Relaxed structures: Pm-3m CoAl(110) on Pm-3m ZrRh3(110)

2 cells of CoAl(110) on 1 of ZrRh3(110), with [1-10] along [001]; the film is strained by −1.5% and −1.5% in the plane and +0.7% along its normal. The learned potential PET-MAD placed the film on the substrate, for up to three pairs of terminations. DFT then relaxed up to 6 Å on each side of the interface, with the rest of the substrate held and the rest of the film rigid, and the same atoms of each slab alone.

The interface (12 Al, 12 Co, 15 Rh and 5 Zr atoms), relaxed in r2SCAN+rVV10:
44
Lattice="3.9219 0 0 0 5.5464 0 0 0 38.4" pbc="T T F"
Rh 0.001 5.54 7.044
Zr 0.002 2.772 7.115
Rh 1.962 1.383 8.289
Rh 1.961 4.156 8.29
Zr 3.921 0.001 9.725
Rh 0 2.772 9.701
Rh 1.961 1.387 11.099
Rh 1.961 4.156 11.1
Rh 0 0 12.478
Zr 0 2.773 12.478
Rh 1.961 1.387 13.865
Rh 1.961 4.16 13.865
Zr 0 0 15.248
Rh 0 2.774 15.253
Rh 1.961 1.404 16.625
Rh 1.961 4.143 16.625
Rh 0 0.001 18.022
Zr 0 2.774 18.012
Rh 1.961 1.335 19.317
Rh 1.961 4.214 19.317
Al 0.001 1.385 21.119
Al 0.001 4.164 21.119
Co 1.962 0.001 21.418
Co 1.962 2.774 21.355
Co 0.001 0.001 23.286
Al 1.962 1.394 23.341
Co 0.001 2.775 23.281
Al 1.962 4.155 23.341
Co 1.962 0.001 25.327
Al 0.001 1.388 25.301
Co 1.962 2.775 25.328
Al 0.001 4.162 25.301
Co 0.001 0.001 27.318
Al 1.962 1.388 27.331
Co 0.001 2.775 27.318
Al 1.962 4.161 27.331
Co 1.962 0.001 29.29
Al 0.001 1.388 29.331
Co 1.962 2.774 29.29
Al 0.001 4.161 29.331
Co 0.001 0.001 31.233
Co 0.001 2.774 31.233
Al 1.962 1.39 31.414
Al 1.962 4.163 31.414

The strained slab of Pm-3m CoAl(110) alone (12 Al and 12 Co atoms), relaxed in r2SCAN+rVV10:
24
Lattice="3.9219 0 0 0 5.5464 0 0 0 24" pbc="T T F"
Al 0.001 1.389 6.847
Al 0.001 4.162 6.847
Co 1.962 0.002 7.064
Co 1.962 2.775 7.064
Co 0.001 0.002 8.996
Al 1.962 1.389 8.973
Co 0.001 2.775 8.997
Al 1.962 4.162 8.973
Co 1.962 0.002 10.995
Al 0.001 1.389 10.98
Co 1.962 2.775 10.995
Al 0.001 4.162 10.98
Co 0.002 0.002 12.991
Al 1.962 1.389 13.004
Co 0.002 2.775 12.991
Al 1.962 4.162 13.004
Co 1.963 0.002 14.963
Al 0.001 1.389 15.004
Co 1.963 2.775 14.963
Al 0.001 4.162 15.004
Co 0.001 0.001 16.906
Co 0.001 2.775 16.906
Al 1.962 1.39 17.086
Al 1.962 4.164 17.086

The interface (12 Al, 12 Co, 15 Rh and 5 Zr atoms), relaxed in r2SCAN+rVV10:
44
Lattice="3.9219 0 0 0 5.5464 0 0 0 38.4" pbc="T T F"
Rh 1.961 1.417 6.949
Rh 1.963 4.128 6.948
Zr 3.922 0.002 8.169
Rh 0.001 2.775 8.206
Rh 1.962 1.377 9.583
Rh 1.961 4.171 9.584
Rh 0 0.001 10.963
Zr 3.921 2.776 10.959
Rh 1.961 1.387 12.336
Rh 1.961 4.16 12.336
Zr 0 0 13.722
Rh 0 2.773 13.722
Rh 1.961 1.387 15.099
Rh 1.961 4.16 15.099
Zr 0 2.773 16.442
Rh 0 0 16.474
Rh 1.962 1.406 17.889
Rh 1.961 4.141 17.889
Zr 0.001 0 19.127
Rh 0.001 2.774 19.269
Al 1.962 2.774 21.014
Al 1.962 0.001 21.432
Co 0.001 1.413 21.445
Co 0.001 4.136 21.445
Al 0.002 0.001 23.402
Co 1.962 1.408 23.405
Al 0.002 2.774 23.399
Co 1.962 4.14 23.405
Al 1.962 0.001 25.388
Co 0.002 1.389 25.416
Al 1.962 2.774 25.405
Co 0.002 4.16 25.416
Al 0.002 0.001 27.421
Co 1.963 1.388 27.408
Al 0.002 2.774 27.421
Co 1.963 4.161 27.408
Al 1.963 0.001 29.421
Co 0.002 1.387 29.38
Al 1.963 2.774 29.421
Co 0.002 4.16 29.38
Co 1.962 1.387 31.323
Co 1.962 4.16 31.323
Al 0.001 0.003 31.504
Al 0.001 2.776 31.504
